Relaxed structures from a DFT study of a vacancy of N at the 180° domain wall on (21-30) in wurtzite GaN

They can include metastable forms and reference structures, such as a clean host or a free molecule. Learned potentials proposed many of the starting structures, and made any amorphous part.

The defect with the wall at one place (Ga108N107, charge +3), relaxed in r2SCAN+rVV10:
215
Lattice="10.3488 0 0 0 8.4054 0 -0.0001 2.9988 28.1843" pbc="T T T"
N 2.785 0.244 0.389
N 7.96 0.244 0.388
Ga 4.762 0.257 0.398
Ga 9.937 0.257 0.398
N 0.198 2.028 0.74
Ga 2.176 2.016 0.744
N 5.373 2.028 0.74
Ga 7.351 2.015 0.744
N 2.784 5.656 1.441
N 7.959 5.656 1.441
Ga 4.765 5.659 1.455
Ga 9.94 5.658 1.455
Ga 7.332 7.442 1.75
N 0.218 7.45 1.757
Ga 2.158 7.442 1.751
N 5.393 7.45 1.757
N 2.804 2.648 2.454
Ga 4.746 2.648 2.455
N 7.978 2.648 2.453
Ga 9.921 2.648 2.455
N 0.218 4.44 2.803
Ga 2.161 4.443 2.799
N 5.393 4.44 2.803
Ga 7.335 4.443 2.797
N 2.8 8.048 3.488
N 7.975 8.048 3.486
Ga 4.747 8.053 3.5
Ga 9.922 8.052 3.501
N 0.214 1.446 3.839
Ga 2.162 1.441 3.843
N 5.389 1.446 3.838
Ga 7.337 1.44 3.841
N 2.802 5.043 4.533
Ga 4.749 5.045 4.543
N 7.977 5.043 4.531
Ga 9.924 5.045 4.543
N 0.215 6.846 4.877
Ga 2.164 6.845 4.877
N 5.389 6.846 4.875
Ga 7.338 6.844 4.873
N 2.802 2.042 5.573
Ga 4.75 2.044 5.576
N 7.977 2.042 5.571
Ga 9.925 2.043 5.577
N 0.215 3.844 5.923
Ga 2.163 3.842 5.922
N 5.389 3.844 5.922
Ga 7.337 3.841 5.918
N 2.801 7.444 6.612
Ga 4.749 7.445 6.613
N 7.976 7.443 6.607
Ga 9.925 7.444 6.615
N 0.214 0.839 6.96
Ga 2.162 0.839 6.959
N 5.388 0.84 6.958
Ga 7.336 0.837 6.955
N 2.799 4.443 7.658
Ga 4.748 4.444 7.658
N 7.975 4.442 7.653
Ga 9.924 4.443 7.658
N 0.212 6.246 8.007
Ga 2.159 6.245 7.997
N 5.384 6.247 8
Ga 7.331 6.243 7.987
N 2.797 1.437 8.695
Ga 4.744 1.442 8.69
N 7.972 1.435 8.691
Ga 9.92 1.441 8.69
N 0.212 3.238 9.044
Ga 2.159 3.236 9.035
N 5.381 3.24 9.044
Ga 7.326 3.232 9.024
N 2.796 6.848 9.74
Ga 4.742 6.845 9.736
N 7.974 6.849 9.724
Ga 9.912 6.849 9.736
N 0.212 8.643 10.086
Ga 2.155 8.645 10.085
N 5.382 8.642 10.079
Ga 7.323 8.64 10.075
N 2.798 3.841 10.781
Ga 4.741 3.848 10.782
N 7.975 3.835 10.763
Ga 9.907 3.841 10.77
N 0.181 5.628 11.107
Ga 2.168 5.628 11.083
N 5.375 5.635 11.092
Ga 7.35 5.624 11.061
N 2.776 9.271 11.801
Ga 4.756 9.28 11.785
N 7.958 9.255 11.789
Ga 9.926 9.273 11.787
Ga 2.16 2.635 12.14
N 5.377 2.642 12.144
Ga 7.348 2.622 12.116
N 0.179 2.651 12.159
N 2.207 6.24 12.943
N 7.442 6.234 12.917
Ga 0.245 6.251 12.931
Ga 5.437 6.256 12.922
Ga 2.84 8.019 13.28
N 4.82 8.022 13.27
Ga 8.008 8.022 13.279
N 9.984 8.01 13.293
Ga 0.23 3.301 13.984
N 2.203 3.282 13.985
Ga 5.435 3.257 13.977
N 7.443 3.254 13.963
Ga 2.882 5.045 14.284
N 4.816 5.047 14.288
Ga 8.029 5.032 14.267
Ga 0.287 8.67 14.975
N 2.222 8.665 14.987
Ga 5.445 8.655 14.979
N 7.388 8.657 14.985
N 4.803 2.046 15.327
Ga 8.032 2.042 15.336
Ga 2.856 2.057 15.331
N 9.976 2.067 15.331
N 7.433 5.645 16.001
N 2.22 5.654 16.015
Ga 5.459 5.653 16.023
Ga 0.304 5.679 16.088
N 4.814 7.448 16.367
Ga 2.868 7.462 16.374
Ga 8.03 7.457 16.371
N 9.982 7.456 16.353
Ga 0.281 2.644 17.073
N 2.223 2.648 17.067
Ga 5.445 2.646 17.07
N 7.392 2.645 17.063
Ga 2.865 4.443 17.414
Ga 8.027 4.441 17.411
N 9.98 4.45 17.392
N 4.813 4.453 17.4
N 7.393 8.047 18.098
Ga 0.274 8.056 18.114
N 2.218 8.05 18.101
Ga 5.444 8.051 18.108
N 4.804 9.851 18.449
N 9.976 9.852 18.445
Ga 8.025 9.849 18.453
Ga 2.858 9.851 18.456
N 2.217 5.049 19.138
N 7.391 5.048 19.135
Ga 5.442 5.051 19.145
Ga 0.272 5.053 19.153
Ga 2.856 6.85 19.492
Ga 8.027 6.848 19.49
N 4.803 6.85 19.489
N 9.976 6.85 19.485
N 7.387 10.45 20.183
Ga 0.266 10.45 20.186
N 2.212 10.45 20.184
Ga 5.439 10.452 20.187
Ga 2.852 3.845 20.528
N 4.8 3.848 20.526
Ga 8.023 3.845 20.526
N 9.973 3.847 20.521
N 2.211 7.449 21.222
N 7.386 7.448 21.221
Ga 0.264 7.451 21.225
Ga 5.438 7.451 21.225
Ga 2.85 9.249 21.57
Ga 8.024 9.248 21.569
N 4.798 9.251 21.572
N 9.972 9.251 21.57
Ga 0.262 4.448 22.26
N 2.209 4.447 22.259
Ga 5.436 4.448 22.261
N 7.384 4.447 22.259
Ga 2.849 6.247 22.606
N 4.797 6.248 22.61
Ga 8.023 6.246 22.605
N 9.972 6.247 22.608
N 2.21 9.849 23.306
N 7.384 9.849 23.306
Ga 0.261 9.851 23.305
Ga 5.435 9.851 23.306
Ga 2.85 3.245 23.639
N 4.797 3.248 23.649
Ga 8.024 3.245 23.639
N 9.972 3.248 23.647
Ga 0.263 6.85 24.338
N 2.211 6.845 24.343
N 7.385 6.845 24.343
Ga 5.437 6.85 24.339
Ga 2.852 8.643 24.682
N 4.799 8.647 24.694
Ga 8.027 8.643 24.681
N 9.974 8.647 24.693
Ga 0.264 3.848 25.382
Ga 5.438 3.848 25.383
N 2.207 3.851 25.378
N 7.381 3.851 25.378
Ga 2.854 5.643 25.727
N 4.796 5.643 25.728
Ga 8.028 5.643 25.726
N 9.971 5.643 25.727
N 2.207 9.247 26.424
N 7.381 9.247 26.424
Ga 0.268 9.255 26.43
Ga 5.442 9.255 26.431
Ga 2.834 11.038 26.726
N 4.815 11.041 26.74
Ga 8.009 11.038 26.726
N 9.99 11.041 26.739
Ga 0.249 6.275 27.437
N 2.227 6.263 27.442
Ga 5.423 6.276 27.437
N 7.402 6.263 27.441
Ga 2.838 8.034 27.783
N 4.814 8.047 27.793
Ga 8.012 8.034 27.783
N 9.989 8.046 27.792

The defect with the wall at one place (Ga108N107, charge +3), relaxed in r2SCAN+rVV10:
215
Lattice="10.3488 0 0 0 8.4054 0 -0.0001 2.9988 28.1843" pbc="T T T"
N 2.784 0.244 0.392
N 7.959 0.244 0.392
Ga 4.758 0.258 0.397
Ga 9.932 0.258 0.396
N 0.198 2.025 0.74
Ga 2.172 2.012 0.74
N 5.372 2.026 0.741
Ga 7.346 2.011 0.741
N 2.783 5.658 1.441
Ga 4.761 5.66 1.445
N 7.958 5.657 1.442
Ga 9.936 5.659 1.444
Ga 2.153 7.441 1.74
Ga 7.327 7.44 1.74
N 0.216 7.447 1.755
N 5.39 7.448 1.757
Ga 4.74 2.648 2.438
Ga 9.915 2.648 2.437
N 2.8 2.651 2.453
N 7.975 2.65 2.453
N 0.215 4.438 2.797
Ga 2.157 4.445 2.779
N 5.389 4.439 2.799
Ga 7.33 4.444 2.78
N 2.799 8.052 3.486
Ga 4.744 8.054 3.479
N 7.973 8.051 3.488
Ga 9.918 8.054 3.475
N 0.213 1.444 3.832
Ga 2.16 1.442 3.82
N 5.387 1.445 3.835
Ga 7.333 1.441 3.821
N 2.801 5.047 4.527
Ga 4.746 5.047 4.514
N 7.976 5.046 4.529
Ga 9.92 5.046 4.511
Ga 2.165 6.847 4.849
Ga 7.336 6.845 4.849
N 0.216 6.845 4.866
N 5.389 6.846 4.872
Ga 4.749 2.045 5.547
Ga 9.923 2.045 5.542
N 2.802 2.047 5.568
N 7.977 2.045 5.569
N 0.216 3.841 5.909
Ga 2.163 3.845 5.885
N 5.39 3.844 5.913
Ga 7.335 3.844 5.885
N 7.978 7.447 6.609
N 2.804 7.451 6.605
Ga 4.75 7.451 6.58
Ga 9.923 7.452 6.567
Ga 2.164 0.843 6.924
Ga 7.334 0.84 6.923
N 0.216 0.841 6.95
N 5.389 0.843 6.955
N 2.803 4.449 7.643
Ga 4.749 4.446 7.617
N 7.978 4.446 7.647
Ga 9.922 4.441 7.608
N 0.221 6.239 7.975
Ga 2.171 6.247 7.958
N 5.389 6.245 7.993
Ga 7.331 6.241 7.955
Ga 9.922 1.449 8.645
N 2.799 1.449 8.689
Ga 4.747 1.445 8.658
N 7.976 1.44 8.69
N 0.214 3.246 9.031
Ga 2.162 3.248 8.987
N 5.387 3.245 9.031
Ga 7.327 3.236 8.983
Ga 9.917 6.867 9.635
N 7.979 6.843 9.738
N 2.798 6.85 9.727
Ga 4.745 6.853 9.69
Ga 2.166 8.648 10.036
Ga 7.317 8.642 10.031
N 0.214 8.645 10.068
N 5.38 8.646 10.074
Ga 4.752 3.847 10.734
Ga 9.901 3.849 10.713
N 7.974 3.844 10.758
N 2.809 3.87 10.751
N 0.221 5.633 11.096
N 5.39 5.645 11.117
Ga 7.309 5.621 11.051
Ga 2.178 5.656 11.091
Ga 9.899 9.274 11.744
Ga 4.745 9.245 11.788
N 7.976 9.239 11.805
N 2.801 9.254 11.811
N 0.206 2.643 12.098
Ga 2.221 2.649 12.06
N 5.363 2.631 12.121
Ga 7.335 2.626 12.077
Ga 9.838 6.479 12.562
N 2.777 6.266 12.834
Ga 4.747 6.29 12.796
N 7.987 6.24 12.865
Ga 2.195 8.047 13.164
N 5.377 8.045 13.179
N 0.195 8.073 13.182
Ga 7.333 8.076 13.177
Ga 0.337 2.934 13.931
Ga 5.392 3.213 13.945
N 7.444 3.24 13.94
N 2.217 3.262 13.963
Ga 2.862 5.033 14.31
N 4.878 5.031 14.307
Ga 7.589 5.059 14.277
Ga 0.264 8.621 15.05
N 2.222 8.666 15.009
Ga 5.427 8.653 15.028
N 7.414 8.663 15.015
N 4.803 2.042 15.332
Ga 8.008 2.046 15.349
Ga 2.876 2.037 15.36
N 9.958 2.033 15.368
N 2.234 5.655 16.026
N 7.387 5.662 16.034
Ga 5.406 5.657 16.079
Ga 0.398 5.751 16.386
N 9.959 7.441 16.387
Ga 2.879 7.488 16.392
N 4.804 7.452 16.383
Ga 8.005 7.465 16.396
Ga 0.296 2.638 17.118
N 2.227 2.644 17.068
Ga 5.448 2.642 17.098
N 7.394 2.65 17.064
N 4.811 4.442 17.426
Ga 8.006 4.44 17.444
N 9.964 4.428 17.415
Ga 2.884 4.418 17.468
N 2.213 8.046 18.107
N 7.394 8.049 18.111
Ga 0.277 8.085 18.196
Ga 5.448 8.053 18.152
Ga 2.864 9.846 18.492
N 4.806 9.85 18.453
Ga 8.018 9.853 18.485
N 9.971 9.862 18.459
N 2.21 5.047 19.146
N 7.394 5.049 19.146
Ga 0.273 5.046 19.242
Ga 5.446 5.049 19.192
Ga 2.861 6.848 19.528
N 4.803 6.846 19.496
Ga 8.023 6.849 19.528
N 9.976 6.844 19.497
Ga 0.27 10.449 20.235
N 2.213 10.449 20.19
Ga 5.44 10.45 20.222
N 7.387 10.45 20.19
N 4.801 3.844 20.536
N 9.967 3.836 20.546
Ga 2.859 3.84 20.57
Ga 8.018 3.842 20.566
N 2.213 7.447 21.228
N 7.388 7.448 21.23
Ga 0.269 7.45 21.272
Ga 5.44 7.449 21.261
Ga 2.855 9.245 21.604
N 4.8 9.247 21.575
Ga 8.024 9.247 21.602
N 9.973 9.245 21.577
Ga 0.267 4.445 22.309
N 2.212 4.446 22.268
Ga 5.439 4.445 22.297
N 7.386 4.446 22.269
Ga 2.855 6.244 22.638
N 4.8 6.244 22.615
Ga 8.025 6.244 22.638
N 9.973 6.241 22.616
Ga 0.265 9.847 23.337
N 2.213 9.848 23.311
Ga 5.439 9.848 23.333
N 7.387 9.849 23.311
Ga 2.857 3.241 23.67
N 4.801 3.243 23.653
Ga 8.028 3.242 23.669
N 9.974 3.24 23.656
N 2.214 6.844 24.348
N 7.389 6.844 24.349
Ga 0.269 6.847 24.367
Ga 5.443 6.848 24.364
Ga 2.858 8.64 24.705
N 4.803 8.643 24.695
Ga 8.031 8.64 24.705
N 9.977 8.642 24.696
Ga 0.271 3.844 25.407
N 2.212 3.85 25.383
Ga 5.445 3.844 25.404
N 7.386 3.85 25.383
Ga 2.861 5.64 25.746
N 4.801 5.638 25.73
Ga 8.035 5.64 25.746
N 9.975 5.637 25.73
N 2.211 9.246 26.425
N 7.385 9.246 26.426
Ga 0.274 9.253 26.444
Ga 5.448 9.253 26.444
Ga 2.84 11.034 26.739
N 4.818 11.037 26.741
Ga 8.013 11.034 26.739
N 9.991 11.036 26.741
Ga 0.254 6.277 27.444
N 2.229 6.263 27.442
Ga 5.429 6.277 27.444
N 7.403 6.263 27.442
Ga 2.843 8.031 27.787
N 4.816 8.044 27.79
Ga 8.016 8.031 27.787
N 9.99 8.044 27.79

The defect with the wall at one place (Ga108N107, charge +3), relaxed in r2SCAN+rVV10:
215
Lattice="10.3488 0 0 0 8.4054 0 -0.0001 2.9988 28.1843" pbc="T T T"
N 2.784 0.245 0.393
N 7.959 0.245 0.395
Ga 4.758 0.258 0.398
Ga 9.932 0.258 0.399
N 0.198 2.026 0.742
Ga 2.172 2.013 0.742
N 5.371 2.027 0.742
Ga 7.346 2.013 0.743
N 2.783 5.659 1.444
Ga 4.761 5.661 1.447
N 7.958 5.659 1.444
Ga 9.936 5.66 1.446
Ga 2.154 7.442 1.742
Ga 7.327 7.442 1.742
N 0.216 7.448 1.757
N 5.39 7.449 1.758
Ga 4.741 2.65 2.439
Ga 9.915 2.649 2.438
N 2.801 2.652 2.454
N 7.975 2.652 2.455
N 0.216 4.439 2.799
Ga 2.157 4.446 2.782
N 5.39 4.44 2.801
Ga 7.331 4.446 2.782
N 2.8 8.053 3.489
Ga 4.745 8.056 3.48
N 7.974 8.053 3.489
Ga 9.919 8.055 3.477
N 0.214 1.445 3.833
Ga 2.16 1.444 3.822
N 5.388 1.447 3.836
Ga 7.333 1.443 3.822
N 2.802 5.048 4.531
Ga 4.747 5.048 4.517
N 7.976 5.048 4.531
Ga 9.921 5.047 4.513
N 0.217 6.846 4.869
Ga 2.166 6.848 4.851
N 5.39 6.848 4.872
Ga 7.337 6.847 4.851
Ga 4.75 2.048 5.547
Ga 9.924 2.047 5.541
N 2.803 2.049 5.569
N 7.978 2.048 5.57
N 0.218 3.844 5.911
Ga 2.165 3.846 5.891
N 5.391 3.846 5.916
Ga 7.336 3.846 5.889
N 2.805 7.452 6.609
Ga 4.752 7.453 6.58
N 7.98 7.451 6.609
Ga 9.924 7.454 6.569
N 0.218 0.843 6.948
Ga 2.166 0.845 6.925
Ga 7.336 0.844 6.924
N 5.391 0.845 6.953
Ga 4.75 4.449 7.62
Ga 9.922 4.444 7.609
N 2.804 4.45 7.65
N 7.978 4.45 7.65
N 0.223 6.241 7.98
Ga 2.173 6.248 7.962
N 5.39 6.249 7.993
Ga 7.333 6.247 7.957
Ga 9.921 1.453 8.639
N 2.803 1.45 8.687
Ga 4.75 1.448 8.655
N 7.978 1.446 8.689
N 0.217 3.247 9.03
Ga 2.167 3.247 9
N 5.388 3.246 9.035
Ga 7.329 3.242 8.992
Ga 9.919 6.867 9.642
N 2.799 6.852 9.736
Ga 4.748 6.858 9.69
N 7.981 6.852 9.737
Ga 2.174 8.656 10.038
Ga 7.326 8.654 10.037
N 0.221 8.649 10.058
N 5.386 8.653 10.074
Ga 4.746 3.848 10.733
Ga 9.9 3.854 10.705
N 7.969 3.848 10.765
N 2.8 3.851 10.769
N 0.224 5.634 11.113
Ga 2.183 5.644 11.084
N 5.379 5.648 11.107
Ga 7.306 5.633 11.056
Ga 9.918 9.259 11.732
Ga 4.747 9.248 11.782
N 2.802 9.265 11.807
N 7.987 9.265 11.81
N 0.239 2.66 12.121
Ga 2.192 2.657 12.133
Ga 7.311 2.651 12.114
N 5.384 2.643 12.153
Ga 9.798 6.469 12.577
Ga 4.783 6.278 12.813
N 7.96 6.25 12.859
N 2.803 6.262 12.85
N 0.206 8.059 13.169
Ga 2.203 8.06 13.154
N 5.367 8.054 13.172
Ga 7.329 8.078 13.165
Ga 9.846 2.958 13.78
Ga 4.798 3.228 13.866
N 2.747 3.255 13.889
N 7.968 3.274 13.878
N 5.309 5.047 14.229
Ga 7.325 5.045 14.23
Ga 2.598 5.064 14.271
Ga 0.279 8.636 15.035
N 2.231 8.648 15.001
Ga 5.425 8.652 15.024
N 7.408 8.653 15.013
Ga 2.852 2.007 15.386
N 4.822 2.023 15.362
Ga 7.974 2.012 15.42
N 9.983 2.006 15.379
N 2.205 5.644 16.017
Ga 5.441 5.66 16.102
N 7.41 5.653 16.052
Ga 0.354 5.755 16.401
N 4.797 7.442 16.377
Ga 8.011 7.444 16.391
Ga 2.879 7.485 16.391
N 9.966 7.454 16.381
Ga 0.289 2.635 17.107
N 2.217 2.638 17.075
Ga 5.439 2.642 17.098
N 7.381 2.659 17.093
N 4.796 4.442 17.419
N 9.966 4.419 17.432
Ga 8.008 4.452 17.445
Ga 2.876 4.406 17.469
N 2.21 8.038 18.103
N 7.394 8.049 18.107
Ga 5.447 8.052 18.148
Ga 0.272 8.087 18.193
Ga 2.863 9.838 18.498
N 4.802 9.847 18.459
Ga 8.017 9.847 18.5
N 9.969 9.863 18.461
N 2.208 5.046 19.142
Ga 0.27 5.043 19.249
Ga 5.443 5.048 19.192
N 7.389 5.047 19.154
Ga 2.86 6.845 19.528
N 4.802 6.845 19.495
Ga 8.018 6.848 19.528
N 9.973 6.843 19.496
Ga 0.266 10.448 20.236
N 2.21 10.446 20.191
Ga 5.438 10.447 20.224
N 7.384 10.449 20.198
N 4.798 3.842 20.535
Ga 2.857 3.837 20.57
Ga 8.014 3.841 20.57
N 9.965 3.834 20.553
N 2.211 7.445 21.227
N 7.386 7.447 21.232
Ga 0.265 7.449 21.272
Ga 5.439 7.448 21.261
Ga 2.853 9.243 21.607
N 4.798 9.245 21.578
Ga 8.023 9.245 21.608
N 9.971 9.243 21.58
Ga 0.265 4.444 22.313
N 2.21 4.445 22.268
Ga 5.437 4.444 22.298
N 7.384 4.446 22.274
Ga 2.853 6.243 22.639
N 4.798 6.243 22.615
Ga 8.024 6.244 22.64
N 9.972 6.241 22.618
Ga 0.264 9.846 23.339
N 2.211 9.847 23.313
Ga 5.438 9.847 23.336
N 7.386 9.848 23.316
Ga 2.855 3.24 23.671
N 4.799 3.242 23.655
Ga 8.026 3.241 23.673
N 9.972 3.239 23.66
N 2.213 6.843 24.348
Ga 0.267 6.847 24.368
Ga 5.441 6.847 24.365
N 7.388 6.844 24.351
Ga 2.857 8.639 24.707
N 4.801 8.642 24.698
Ga 8.03 8.64 24.709
N 9.976 8.641 24.699
Ga 0.27 3.843 25.409
N 2.211 3.85 25.384
Ga 5.444 3.844 25.405
N 7.385 3.85 25.387
Ga 2.86 5.64 25.747
N 4.8 5.638 25.731
Ga 8.034 5.64 25.749
N 9.974 5.637 25.732
N 2.21 9.246 26.427
N 7.384 9.246 26.429
Ga 0.273 9.253 26.447
Ga 5.447 9.253 26.446
Ga 2.839 11.034 26.741
N 4.817 11.036 26.742
Ga 8.012 11.034 26.742
N 9.991 11.035 26.744
Ga 0.254 6.277 27.446
N 2.228 6.263 27.443
Ga 5.428 6.277 27.445
N 7.402 6.263 27.444
Ga 2.842 8.031 27.79
N 4.815 8.045 27.792
Ga 8.016 8.031 27.79
N 9.99 8.044 27.792

The defect with the wall at one place (Ga108N107, charge +3), relaxed in r2SCAN+rVV10:
215
Lattice="10.3488 0 0 0 8.4054 0 -0.0001 2.9988 28.1843" pbc="T T T"
N 2.783 0.244 0.393
N 7.958 0.245 0.394
Ga 4.757 0.259 0.397
Ga 9.931 0.258 0.398
N 0.197 2.026 0.743
Ga 2.171 2.012 0.742
N 5.37 2.027 0.742
Ga 7.345 2.012 0.742
N 2.782 5.658 1.444
Ga 4.76 5.661 1.447
N 7.956 5.658 1.444
Ga 9.934 5.66 1.447
Ga 2.152 7.441 1.741
Ga 7.325 7.441 1.741
N 0.215 7.448 1.758
N 5.389 7.449 1.758
Ga 4.739 2.65 2.439
Ga 9.913 2.649 2.439
N 2.799 2.652 2.455
N 7.973 2.652 2.455
N 0.214 4.439 2.801
Ga 2.155 4.446 2.783
N 5.388 4.44 2.801
Ga 7.329 4.446 2.782
N 2.797 8.053 3.489
Ga 4.742 8.056 3.479
N 7.971 8.053 3.489
Ga 9.916 8.055 3.477
N 0.211 1.445 3.835
Ga 2.158 1.443 3.822
N 5.385 1.446 3.836
Ga 7.331 1.443 3.822
N 2.799 5.048 4.532
Ga 4.744 5.048 4.516
N 7.973 5.048 4.532
Ga 9.918 5.047 4.514
Ga 7.334 6.848 4.85
N 0.214 6.846 4.869
Ga 2.163 6.848 4.851
N 5.387 6.848 4.871
Ga 4.747 2.048 5.547
Ga 9.921 2.047 5.543
N 2.8 2.048 5.57
N 7.975 2.048 5.571
N 0.214 3.844 5.914
Ga 2.162 3.846 5.892
N 5.387 3.846 5.915
Ga 7.333 3.846 5.889
N 2.801 7.452 6.608
Ga 4.748 7.453 6.578
N 7.976 7.451 6.608
Ga 9.921 7.455 6.569
Ga 2.163 0.845 6.927
Ga 7.332 0.844 6.925
N 0.214 0.843 6.952
N 5.387 0.844 6.954
Ga 4.746 4.448 7.619
Ga 9.919 4.444 7.613
N 2.799 4.449 7.652
N 7.974 4.45 7.65
N 0.219 6.242 7.98
Ga 2.169 6.248 7.961
N 5.386 6.249 7.989
Ga 7.329 6.247 7.955
Ga 9.917 1.455 8.643
N 2.798 1.449 8.689
Ga 4.746 1.448 8.655
N 7.973 1.445 8.691
N 0.211 3.248 9.038
Ga 2.161 3.246 9.003
N 5.382 3.247 9.034
Ga 7.325 3.242 8.991
Ga 9.915 6.868 9.641
N 2.794 6.852 9.733
Ga 4.742 6.857 9.683
N 7.978 6.852 9.732
Ga 2.17 8.656 10.044
Ga 7.323 8.652 10.042
N 0.216 8.651 10.066
N 5.382 8.65 10.074
Ga 4.739 3.846 10.734
Ga 9.899 3.851 10.718
N 7.966 3.849 10.766
N 2.791 3.851 10.774
N 0.221 5.638 11.111
Ga 2.18 5.647 11.086
N 5.378 5.65 11.098
Ga 7.304 5.635 11.051
Ga 9.913 9.272 11.734
N 2.787 9.257 11.813
Ga 4.737 9.251 11.775
N 7.978 9.254 11.814
N 5.375 2.644 12.146
Ga 7.302 2.645 12.1
Ga 2.182 2.656 12.136
N 0.219 2.674 12.153
Ga 9.792 6.473 12.567
N 2.803 6.269 12.844
Ga 4.786 6.282 12.797
N 7.951 6.255 12.853
N 0.217 8.056 13.2
Ga 2.174 8.064 13.194
N 5.385 8.062 13.195
Ga 7.31 8.089 13.21
Ga 9.791 2.926 13.83
N 2.805 3.237 13.901
Ga 4.785 3.199 13.885
N 7.951 3.257 13.895
N 5.285 5.046 14.22
Ga 7.314 5.049 14.217
Ga 2.669 5.066 14.268
Ga 9.937 8.647 14.929
N 2.774 8.666 14.91
Ga 4.76 8.671 14.914
N 7.976 8.67 14.916
N 0.21 2.045 15.269
Ga 2.198 2.035 15.28
N 5.372 2.034 15.271
Ga 7.33 2.019 15.303
N 2.214 5.632 16.004
N 7.407 5.646 16.038
Ga 5.441 5.666 16.093
Ga 0.368 5.748 16.383
N 4.812 7.429 16.4
Ga 7.993 7.421 16.424
N 9.992 7.438 16.414
Ga 2.858 7.461 16.427
N 2.231 2.642 17.101
Ga 5.429 2.652 17.139
N 7.411 2.657 17.107
Ga 0.267 2.644 17.15
N 4.798 4.447 17.414
Ga 8.013 4.441 17.434
N 9.967 4.428 17.427
Ga 2.882 4.4 17.467
N 2.208 8.042 18.113
Ga 5.448 8.05 18.14
N 7.39 8.053 18.111
Ga 0.275 8.082 18.19
Ga 2.865 9.841 18.492
N 4.8 9.84 18.462
Ga 8.021 9.851 18.489
N 9.966 9.853 18.469
N 2.211 5.049 19.139
N 7.394 5.048 19.146
Ga 0.274 5.048 19.248
Ga 5.449 5.053 19.192
Ga 2.865 6.843 19.535
N 4.805 6.847 19.497
Ga 8.022 6.846 19.531
N 9.975 6.845 19.501
Ga 0.271 10.447 20.242
N 2.214 10.445 20.192
Ga 5.443 10.446 20.229
N 7.387 10.446 20.196
N 4.801 3.842 20.532
N 9.968 3.834 20.549
Ga 2.858 3.837 20.567
Ga 8.016 3.841 20.564
N 2.212 7.446 21.23
N 7.388 7.448 21.232
Ga 0.267 7.449 21.274
Ga 5.441 7.448 21.262
Ga 2.855 9.244 21.607
N 4.8 9.245 21.58
Ga 8.024 9.246 21.607
N 9.973 9.243 21.582
Ga 0.266 4.444 22.311
N 2.212 4.445 22.266
Ga 5.439 4.444 22.296
N 7.386 4.445 22.27
Ga 2.855 6.243 22.64
N 4.8 6.242 22.616
Ga 8.025 6.243 22.64
N 9.973 6.24 22.619
Ga 0.265 9.846 23.341
N 2.212 9.847 23.314
Ga 5.439 9.847 23.337
N 7.387 9.848 23.316
Ga 2.856 3.241 23.67
N 4.801 3.243 23.653
Ga 8.027 3.241 23.671
N 9.974 3.24 23.659
N 2.214 6.843 24.349
Ga 0.268 6.846 24.369
Ga 5.442 6.847 24.365
N 7.389 6.843 24.35
Ga 2.858 8.639 24.708
N 4.802 8.642 24.698
Ga 8.031 8.639 24.708
N 9.976 8.641 24.7
Ga 0.27 3.844 25.409
N 2.211 3.85 25.384
Ga 5.444 3.844 25.405
N 7.385 3.85 25.385
Ga 2.861 5.64 25.748
N 4.8 5.638 25.731
Ga 8.034 5.64 25.748
N 9.974 5.637 25.733
N 2.21 9.246 26.428
N 7.384 9.246 26.429
Ga 0.273 9.253 26.448
Ga 5.447 9.253 26.446
Ga 2.839 11.034 26.74
N 4.817 11.037 26.742
Ga 8.012 11.034 26.741
N 9.991 11.036 26.744
Ga 0.254 6.277 27.446
N 2.228 6.263 27.443
Ga 5.428 6.277 27.445
N 7.402 6.263 27.444
Ga 2.842 8.031 27.79
N 4.815 8.045 27.793
Ga 8.016 8.031 27.79
N 9.989 8.044 27.793
